Relaxed structures from a DFT study of MeOH adsorbed on hydroxylated anatase TiO2(001), with 4.7 terminal OH per nm²

They can include metastable forms and reference structures, such as a clean host or a free molecule. Learned potentials proposed many of the starting structures, and made any amorphous part.

A slab (CH16O79Ti36), relaxed in r2SCAN+rVV10 with the first 63 atoms held:
132
Lattice="11.3252 0 0 0 11.3252 0 0 0 29" pbc="T T F"
H 8.209 0.358 5
H 1.219 0.565 5.51
H 5.074 3.08 5.616
O 7.602 0.597 5.709
H 11.316 2.146 5.725
O 0.296 0.587 5.818
O 3.492 0.589 5.821
H 3.692 1.567 5.768
H 7.426 2.144 5.76
O 11.254 3.138 5.788
O 4.137 3.077 5.883
O 7.269 3.125 5.881
O 0.017 5.879 6.621
O 3.733 5.895 6.627
O 7.56 5.909 6.598
O 11.28 9.149 6.622
O 3.805 9.166 6.598
O 7.571 9.197 6.658
Ti 11.31 4.165 7.205
Ti 3.755 10.856 7.22
Ti 7.536 10.867 7.233
Ti 3.772 4.221 7.28
Ti 7.527 4.213 7.252
Ti 11.322 10.812 7.269
Ti -0.001 7.499 7.414
Ti 3.772 7.538 7.405
Ti 7.549 7.511 7.417
O 9.453 11.131 7.65
O 5.666 11.151 7.643
O 1.909 3.917 7.657
O 9.411 4.004 7.693
O 5.644 4.198 7.778
O 5.663 7.532 7.775
O 9.434 7.519 7.785
O 1.884 7.566 7.78
O 1.871 10.9 7.752
O 3.765 3.738 9.233
O 7.541 3.722 9.218
O 11.323 3.737 9.187
O 7.551 11.246 9.197
O 11.315 11.25 9.237
O 3.781 11.277 9.204
O 3.774 7.502 9.328
O 7.546 7.479 9.333
O 11.324 7.494 9.337
Ti 1.874 3.714 9.639
Ti 9.431 3.734 9.633
Ti 5.655 11.305 9.639
Ti 9.438 11.298 9.65
Ti 5.659 3.75 9.663
Ti 1.887 7.501 9.727
Ti 5.658 7.518 9.728
Ti 9.437 7.51 9.728
Ti 1.89 11.271 9.658
O 1.877 1.839 10.058
O 5.665 1.846 10.059
O 9.434 1.844 10.06
O 1.883 5.615 10.093
O 5.657 5.631 10.125
O 9.435 5.617 10.103
O 1.894 9.389 10.119
O 5.66 9.404 10.093
O 9.427 9.398 10.096
O 5.648 11.283 11.598
O 9.434 11.3 11.636
O 1.875 3.725 11.673
O 5.666 3.729 11.693
O 9.428 3.731 11.681
O 1.879 7.508 11.683
O 5.66 7.517 11.698
O 9.431 7.513 11.687
O 1.891 11.293 11.651
Ti 1.881 9.41 12.04
Ti 5.654 9.409 12.03
Ti 9.433 9.418 12.029
Ti 1.887 1.85 12.113
Ti 5.655 1.825 12.073
Ti 9.438 1.864 12.103
Ti 1.872 5.598 12.099
Ti 5.661 5.587 12.122
Ti 9.437 5.602 12.121
O 3.77 9.431 12.436
O 7.542 9.434 12.425
O 11.319 9.437 12.426
O 7.547 1.835 12.505
O 3.776 1.863 12.521
O 3.774 5.639 12.542
O 11.319 5.62 12.528
O 11.317 1.838 12.556
O 7.539 5.637 12.578
O 5.668 1.346 13.946
O 1.878 5.905 14.04
O 1.878 9.383 13.991
O 5.659 9.413 13.984
O 9.43 9.392 13.974
O 1.909 1.62 14.058
O 9.399 1.663 14.076
O 5.638 5.746 14.131
O 9.451 5.857 14.079
Ti 7.544 9.395 14.343
Ti 11.317 9.435 14.35
Ti 3.768 9.404 14.354
Ti 0 1.445 14.535
Ti 3.794 1.377 14.491
Ti 7.536 1.368 14.46
Ti 7.552 6.045 14.548
Ti 0.011 6.108 14.517
Ti 3.776 6.059 14.501
O 3.785 7.733 15.111
O 7.54 7.741 15.127
O 11.294 7.782 15.143
O 7.586 11.027 15.14
O 11.306 11.059 15.14
O 3.742 11.018 15.164
O 4.125 2.479 15.845
O 7.122 2.537 15.819
O 0.026 2.517 15.916
H 3.888 3.449 15.95
H 6.169 2.524 16.044
H 0.079 3.512 15.999
H 7.497 4.051 16.022
O 3.493 4.951 15.96
O 7.64 5.042 16.034
O 0.12 5.084 16.008
H 2.59 4.972 16.314
H 10.777 5.33 16.756
H 8.861 5.41 17.223
H 9.421 7.672 17.231
O 9.669 5.654 17.726
C 9.565 7.03 18.104
H 10.496 7.301 18.599
H 8.736 7.167 18.8

A slab (CH16O79Ti36), relaxed in r2SCAN+rVV10 with the first 63 atoms held:
132
Lattice="11.3252 0 0 0 11.3252 0 0 0 29" pbc="T T F"
H 8.209 0.358 5
H 1.219 0.565 5.51
H 5.074 3.08 5.616
O 7.602 0.597 5.709
H 11.316 2.146 5.725
O 0.296 0.587 5.818
O 3.492 0.589 5.821
H 3.692 1.567 5.768
H 7.426 2.144 5.76
O 11.254 3.138 5.788
O 4.137 3.077 5.883
O 7.269 3.125 5.881
O 0.017 5.879 6.621
O 3.733 5.895 6.627
O 7.56 5.909 6.598
O 11.28 9.149 6.622
O 3.805 9.166 6.598
O 7.571 9.197 6.658
Ti 11.31 4.165 7.205
Ti 3.755 10.856 7.22
Ti 7.536 10.867 7.233
Ti 3.772 4.221 7.28
Ti 7.527 4.213 7.252
Ti 11.322 10.812 7.269
Ti -0.001 7.499 7.414
Ti 3.772 7.538 7.405
Ti 7.549 7.511 7.417
O 9.453 11.131 7.65
O 5.666 11.151 7.643
O 1.909 3.917 7.657
O 9.411 4.004 7.693
O 5.644 4.198 7.778
O 5.663 7.532 7.775
O 9.434 7.519 7.785
O 1.884 7.566 7.78
O 1.871 10.9 7.752
O 3.765 3.738 9.233
O 7.541 3.722 9.218
O 11.323 3.737 9.187
O 7.551 11.246 9.197
O 11.315 11.25 9.237
O 3.781 11.277 9.204
O 3.774 7.502 9.328
O 7.546 7.479 9.333
O 11.324 7.494 9.337
Ti 1.874 3.714 9.639
Ti 9.431 3.734 9.633
Ti 5.655 11.305 9.639
Ti 9.438 11.298 9.65
Ti 5.659 3.75 9.663
Ti 1.887 7.501 9.727
Ti 5.658 7.518 9.728
Ti 9.437 7.51 9.728
Ti 1.89 11.271 9.658
O 1.877 1.839 10.058
O 5.665 1.846 10.059
O 9.434 1.844 10.06
O 1.883 5.615 10.093
O 5.657 5.631 10.125
O 9.435 5.617 10.103
O 1.894 9.389 10.119
O 5.66 9.404 10.093
O 9.427 9.398 10.096
O 5.642 11.284 11.608
O 9.458 11.294 11.641
O 1.907 3.723 11.659
O 5.665 3.72 11.695
O 9.38 3.722 11.661
O 1.876 7.512 11.669
O 5.655 7.522 11.699
O 9.456 7.505 11.698
O 1.868 11.295 11.665
Ti 5.668 9.41 12.033
Ti 9.479 9.412 12.05
Ti 5.642 1.827 12.078
Ti 1.882 1.869 12.094
Ti 9.412 1.865 12.081
Ti 1.886 5.614 12.085
Ti 5.669 5.59 12.119
Ti 9.423 5.59 12.117
Ti 1.86 9.414 12.05
O 3.769 9.416 12.438
O 7.564 9.407 12.426
O 3.755 1.815 12.53
O 7.534 1.776 12.488
O 11.307 1.863 12.504
O 11.322 5.541 12.507
O 3.783 5.628 12.519
O 0.01 9.385 12.479
O 7.533 5.651 12.559
O 5.656 1.486 13.994
O 1.896 6.016 13.973
O 1.882 9.369 14.015
O 9.456 9.435 14.002
O 5.671 9.486 13.987
O 1.872 1.824 14.097
O 9.388 1.809 14.072
O 9.44 5.699 14.071
O 5.632 5.756 14.117
Ti 3.789 9.43 14.338
Ti 7.576 9.402 14.33
Ti 3.772 1.439 14.517
Ti 7.537 1.401 14.463
Ti 11.313 1.552 14.463
Ti 0.002 5.973 14.47
Ti 3.772 6.09 14.471
Ti 0.026 9.38 14.462
Ti 7.555 6.03 14.558
O 11.265 11.208 14.913
O 11.191 7.655 15.011
O 3.826 7.774 15.11
O 7.554 7.754 15.091
O 3.682 11.071 15.143
O 7.605 11.069 15.112
O 4.037 2.486 15.929
O 7.232 2.498 15.921
O 0.354 4.991 15.927
O 3.38 4.976 15.891
H 3.834 3.465 15.989
O 7.581 5.063 16.028
O 11.185 2.497 16.077
H 0.164 4.018 16.068
H 7.529 4.072 16.07
H 2.421 4.944 16.082
H 6.303 2.479 16.212
H 10.385 2.379 16.601
O 0.602 9.512 16.571
H 0.985 10.383 16.728
H 2.233 8.267 16.979
H 0.615 7.626 17.347
C 1.248 8.508 17.381
H 1.326 8.874 18.404

A slab (CH16O79Ti36), relaxed in r2SCAN+rVV10 with the first 63 atoms held:
132
Lattice="11.3252 0 0 0 11.3252 0 0 0 29" pbc="T T F"
H 8.209 0.358 5
H 1.219 0.565 5.51
H 5.074 3.08 5.616
O 7.602 0.597 5.709
H 11.316 2.146 5.725
O 0.296 0.587 5.818
O 3.492 0.589 5.821
H 3.692 1.567 5.768
H 7.426 2.144 5.76
O 11.254 3.138 5.788
O 4.137 3.077 5.883
O 7.269 3.125 5.881
O 0.017 5.879 6.621
O 3.733 5.895 6.627
O 7.56 5.909 6.598
O 11.28 9.149 6.622
O 3.805 9.166 6.598
O 7.571 9.197 6.658
Ti 11.31 4.165 7.205
Ti 3.755 10.856 7.22
Ti 7.536 10.867 7.233
Ti 3.772 4.221 7.28
Ti 7.527 4.213 7.252
Ti 11.322 10.812 7.269
Ti -0.001 7.499 7.414
Ti 3.772 7.538 7.405
Ti 7.549 7.511 7.417
O 9.453 11.131 7.65
O 5.666 11.151 7.643
O 1.909 3.917 7.657
O 9.411 4.004 7.693
O 5.644 4.198 7.778
O 5.663 7.532 7.775
O 9.434 7.519 7.785
O 1.884 7.566 7.78
O 1.871 10.9 7.752
O 3.765 3.738 9.233
O 7.541 3.722 9.218
O 11.323 3.737 9.187
O 7.551 11.246 9.197
O 11.315 11.25 9.237
O 3.781 11.277 9.204
O 3.774 7.502 9.328
O 7.546 7.479 9.333
O 11.324 7.494 9.337
Ti 1.874 3.714 9.639
Ti 9.431 3.734 9.633
Ti 5.655 11.305 9.639
Ti 9.438 11.298 9.65
Ti 5.659 3.75 9.663
Ti 1.887 7.501 9.727
Ti 5.658 7.518 9.728
Ti 9.437 7.51 9.728
Ti 1.89 11.271 9.658
O 1.877 1.839 10.058
O 5.665 1.846 10.059
O 9.434 1.844 10.06
O 1.883 5.615 10.093
O 5.657 5.631 10.125
O 9.435 5.617 10.103
O 1.894 9.389 10.119
O 5.66 9.404 10.093
O 9.427 9.398 10.096
O 5.647 11.284 11.599
O 9.434 11.299 11.636
O 1.873 3.725 11.673
O 5.667 3.729 11.692
O 9.428 3.73 11.68
O 1.88 7.508 11.682
O 5.659 7.517 11.698
O 9.43 7.512 11.687
O 1.89 11.293 11.651
Ti 1.88 9.41 12.041
Ti 5.654 9.409 12.03
Ti 9.433 9.418 12.029
Ti 5.654 1.826 12.073
Ti 1.886 1.85 12.112
Ti 9.438 1.865 12.103
Ti 1.871 5.599 12.099
Ti 5.661 5.588 12.121
Ti 9.438 5.602 12.121
O 3.769 9.429 12.435
O 7.542 9.431 12.424
O 11.319 9.431 12.427
O 7.548 1.83 12.505
O 3.774 1.861 12.521
O 3.774 5.637 12.54
O 11.318 5.62 12.528
O 11.317 1.834 12.555
O 7.539 5.638 12.576
O 5.668 1.365 13.952
O 1.878 5.91 14.037
O 1.878 9.387 13.992
O 5.659 9.421 13.983
O 9.429 9.396 13.973
O 1.907 1.626 14.059
O 9.4 1.671 14.079
O 5.637 5.745 14.129
O 9.45 5.853 14.08
Ti 7.544 9.395 14.342
Ti 3.768 9.406 14.353
Ti 11.316 9.429 14.351
Ti 0 1.438 14.534
Ti 3.792 1.381 14.495
Ti 7.537 1.37 14.46
Ti 7.551 6.046 14.545
Ti 0.009 6.104 14.519
Ti 3.775 6.061 14.498
O 3.787 7.736 15.107
O 7.534 7.741 15.118
O 11.294 7.78 15.139
O 7.586 11.031 15.137
O 11.304 11.058 15.139
O 3.743 11.023 15.162
O 7.133 2.528 15.839
O 0.03 2.499 15.931
O 4.112 2.477 15.857
H 3.883 3.449 15.955
H 0.116 3.496 15.965
H 7.48 4.045 16.002
O 3.489 4.953 15.957
O 7.631 5.036 16.028
O 0.131 5.063 15.992
H 6.181 2.509 16.066
H 2.583 4.978 16.303
H 10.765 5.193 16.756
H 8.866 5.275 17.216
O 9.679 5.246 17.77
H 9.496 3.163 17.892
C 9.631 4.035 18.537
H 10.581 3.946 19.06
H 8.822 4.086 19.266

A slab (CH16O79Ti36), relaxed in r2SCAN+rVV10 with the first 63 atoms held:
132
Lattice="11.3252 0 0 0 11.3252 0 0 0 29" pbc="T T F"
H 8.209 0.358 5
H 1.219 0.565 5.51
H 5.074 3.08 5.616
O 7.602 0.597 5.709
H 11.316 2.146 5.725
O 0.296 0.587 5.818
O 3.492 0.589 5.821
H 3.692 1.567 5.768
H 7.426 2.144 5.76
O 11.254 3.138 5.788
O 4.137 3.077 5.883
O 7.269 3.125 5.881
O 0.017 5.879 6.621
O 3.733 5.895 6.627
O 7.56 5.909 6.598
O 11.28 9.149 6.622
O 3.805 9.166 6.598
O 7.571 9.197 6.658
Ti 11.31 4.165 7.205
Ti 3.755 10.856 7.22
Ti 7.536 10.867 7.233
Ti 3.772 4.221 7.28
Ti 7.527 4.213 7.252
Ti 11.322 10.812 7.269
Ti -0.001 7.499 7.414
Ti 3.772 7.538 7.405
Ti 7.549 7.511 7.417
O 9.453 11.131 7.65
O 5.666 11.151 7.643
O 1.909 3.917 7.657
O 9.411 4.004 7.693
O 5.644 4.198 7.778
O 5.663 7.532 7.775
O 9.434 7.519 7.785
O 1.884 7.566 7.78
O 1.871 10.9 7.752
O 3.765 3.738 9.233
O 7.541 3.722 9.218
O 11.323 3.737 9.187
O 7.551 11.246 9.197
O 11.315 11.25 9.237
O 3.781 11.277 9.204
O 3.774 7.502 9.328
O 7.546 7.479 9.333
O 11.324 7.494 9.337
Ti 1.874 3.714 9.639
Ti 9.431 3.734 9.633
Ti 5.655 11.305 9.639
Ti 9.438 11.298 9.65
Ti 5.659 3.75 9.663
Ti 1.887 7.501 9.727
Ti 5.658 7.518 9.728
Ti 9.437 7.51 9.728
Ti 1.89 11.271 9.658
O 1.877 1.839 10.058
O 5.665 1.846 10.059
O 9.434 1.844 10.06
O 1.883 5.615 10.093
O 5.657 5.631 10.125
O 9.435 5.617 10.103
O 1.894 9.389 10.119
O 5.66 9.404 10.093
O 9.427 9.398 10.096
O 5.635 11.284 11.611
O 9.462 11.293 11.642
O 1.908 3.722 11.659
O 5.664 3.72 11.694
O 9.379 3.723 11.661
O 1.873 7.512 11.671
O 5.66 7.522 11.698
O 9.453 7.504 11.696
O 1.869 11.295 11.664
Ti 5.666 9.41 12.033
Ti 9.478 9.411 12.049
Ti 5.641 1.83 12.079
Ti 1.883 1.868 12.094
Ti 9.412 1.867 12.078
Ti 1.887 5.612 12.085
Ti 5.668 5.593 12.12
Ti 9.424 5.591 12.119
Ti 1.859 9.413 12.051
O 3.767 9.406 12.439
O 7.563 9.41 12.425
O 3.754 1.816 12.532
O 7.534 1.769 12.481
O 11.307 1.865 12.5
O 11.321 5.542 12.508
O 3.784 5.633 12.517
O 0.009 9.382 12.48
O 7.534 5.647 12.563
O 5.661 1.516 13.999
O 1.899 5.998 13.973
O 1.879 9.398 14.019
O 9.455 9.405 14.002
O 5.67 9.466 13.986
O 1.869 1.816 14.1
O 9.386 1.825 14.068
O 9.442 5.713 14.072
O 5.63 5.765 14.117
Ti 3.785 9.426 14.34
Ti 7.573 9.394 14.329
Ti 3.775 1.442 14.521
Ti 7.54 1.402 14.459
Ti 11.311 1.553 14.456
Ti 0.005 5.968 14.474
Ti 3.77 6.091 14.474
Ti 0.022 9.392 14.462
Ti 7.554 6.03 14.559
O 11.239 11.205 14.889
O 11.231 7.649 15.026
O 3.8 7.775 15.118
O 7.548 7.751 15.1
O 3.717 11.073 15.135
O 7.607 11.066 15.098
O 4.023 2.474 15.946
O 7.261 2.485 15.936
O 0.354 4.972 15.921
O 3.391 4.969 15.889
H 3.837 3.456 15.999
O 7.583 5.053 16.023
O 11.165 2.477 16.082
H 0.166 3.999 16.064
H 7.538 4.061 16.065
H 2.433 4.937 16.085
H 6.341 2.455 16.25
H 10.328 2.405 16.556
O 0.5 9.425 16.6
H 0.706 8.519 16.861
H 0.803 0.036 17.16
H 2.265 10.354 17.222
C 1.194 10.382 17.421
H 0.991 10.168 18.47

A slab (H12O78Ti36), relaxed in r2SCAN+rVV10 with the first 63 atoms held:
126
Lattice="11.3252 0 0 0 11.3252 0 0 0 29" pbc="T T F"
H 8.209 0.358 5
H 1.219 0.565 5.51
H 5.074 3.08 5.616
O 7.602 0.597 5.709
H 11.316 2.146 5.725
O 0.296 0.587 5.818
O 3.492 0.589 5.821
H 3.692 1.567 5.768
H 7.426 2.144 5.76
O 11.254 3.138 5.788
O 4.137 3.077 5.883
O 7.269 3.125 5.881
O 0.017 5.879 6.621
O 3.733 5.895 6.627
O 7.56 5.909 6.598
O 11.28 9.149 6.622
O 3.805 9.166 6.598
O 7.571 9.197 6.658
Ti 11.31 4.165 7.205
Ti 3.755 10.856 7.22
Ti 7.536 10.867 7.233
Ti 3.772 4.221 7.28
Ti 7.527 4.213 7.252
Ti 11.322 10.812 7.269
Ti -0.001 7.499 7.414
Ti 3.772 7.538 7.405
Ti 7.549 7.511 7.417
O 9.453 11.131 7.65
O 5.666 11.151 7.643
O 1.909 3.917 7.657
O 9.411 4.004 7.693
O 5.644 4.198 7.778
O 5.663 7.532 7.775
O 9.434 7.519 7.785
O 1.884 7.566 7.78
O 1.871 10.9 7.752
O 3.765 3.738 9.233
O 7.541 3.722 9.218
O 11.323 3.737 9.187
O 7.551 11.246 9.197
O 11.315 11.25 9.237
O 3.781 11.277 9.204
O 3.774 7.502 9.328
O 7.546 7.479 9.333
O 11.324 7.494 9.337
Ti 1.874 3.714 9.639
Ti 9.431 3.734 9.633
Ti 5.655 11.305 9.639
Ti 9.438 11.298 9.65
Ti 5.659 3.75 9.663
Ti 1.887 7.501 9.727
Ti 5.658 7.518 9.728
Ti 9.437 7.51 9.728
Ti 1.89 11.271 9.658
O 1.877 1.839 10.058
O 5.665 1.846 10.059
O 9.434 1.844 10.06
O 1.883 5.615 10.093
O 5.657 5.631 10.125
O 9.435 5.617 10.103
O 1.894 9.389 10.119
O 5.66 9.404 10.093
O 9.427 9.398 10.096
O 1.887 11.291 11.647
O 5.657 11.285 11.603
O 9.434 11.299 11.639
O 1.876 3.724 11.671
O 5.655 3.73 11.693
O 9.439 3.733 11.682
O 1.891 7.501 11.695
O 5.656 7.516 11.698
O 9.422 7.518 11.673
Ti 1.882 9.406 12.039
Ti 5.659 9.411 12.031
Ti 9.429 9.421 12.029
Ti 1.886 1.841 12.112
Ti 5.658 1.829 12.078
Ti 9.443 1.868 12.105
Ti 1.879 5.586 12.108
Ti 5.662 5.59 12.126
Ti 9.426 5.612 12.104
O 3.772 9.442 12.431
O 7.543 9.427 12.429
O 11.319 9.427 12.422
O 7.552 1.836 12.508
O 3.776 1.856 12.522
O 0.001 5.639 12.522
O 11.319 1.835 12.554
O 3.766 5.642 12.564
O 7.536 5.619 12.563
O 5.672 1.388 13.961
O 1.906 1.595 14.049
O 9.448 5.973 14.016
O 1.882 9.403 13.984
O 5.656 9.402 13.985
O 9.432 9.37 13.976
O 9.407 1.678 14.083
O 1.863 5.767 14.108
O 5.649 5.755 14.128
Ti 3.769 9.409 14.345
Ti 11.317 9.421 14.343
Ti 7.546 9.385 14.352
Ti 0.006 1.428 14.539
Ti 3.791 1.38 14.493
Ti 7.545 1.372 14.466
Ti 3.781 6.043 14.525
Ti 7.562 6.054 14.545
Ti 11.322 6.095 14.489
O 3.747 7.718 15.092
O 0.027 7.763 15.12
O 7.52 7.752 15.147
O 7.586 11.03 15.132
O 11.301 11.045 15.135
O 3.755 11.015 15.159
O 4.057 2.476 15.855
O 7.174 2.525 15.852
O 0.061 2.463 15.951
H 0.009 3.455 16.024
H 3.893 3.456 15.986
H 7.621 4.037 16.004
O 7.807 5.018 15.964
O 11.054 5.016 15.965
H 6.236 2.523 16.115
O 3.7 4.996 16.056
H 10.142 5.051 16.301
H 3.04 5.204 16.726
